Relaxed structures: I4/mmm Ba2ZrS4(001) on R-3c Al2O3(01-12)

1 cell of Ba2ZrS4(001) on 1 of Al2O3(01-12), with [100] along [2-1-10]; the film is strained by +3.1% and −4.2% in the plane and +0.6% along its normal. The learned potential PET-MAD placed the film on the substrate, for up to three pairs of terminations. DFT then relaxed up to 6 Å on each side of the interface, with the rest of the substrate held and the rest of the film rigid, and the same atoms of each slab alone.

The strained slab of I4/mmm Ba2ZrS4(001) alone (6 Ba, 12 S and 3 Zr atoms), relaxed in r2SCAN+rVV10:
21
Lattice="4.7491 0 0 0 5.1145 0 0 0 34.56" pbc="T T F"
S 1.004 1.716 6.772
Ba 3.381 4.276 7.197
Zr 1.002 1.716 9.318
S 1.008 4.275 9.342
S 3.378 1.721 9.388
Ba 3.38 4.279 11.614
S 1.004 1.721 11.943
S 3.378 4.279 14.69
Ba 1.005 1.722 15.019
S 3.384 1.721 17.28
S 1.002 4.282 17.279
Zr 3.377 4.279 17.28
Ba 1.006 1.722 19.541
S 3.378 4.279 19.87
S 1.003 1.722 22.617
Ba 3.38 4.28 22.945
Zr 1 1.72 25.245
S 3.377 1.71 25.164
S 1.009 4.274 25.222
Ba 3.382 4.275 27.362
S 1.003 1.718 27.788
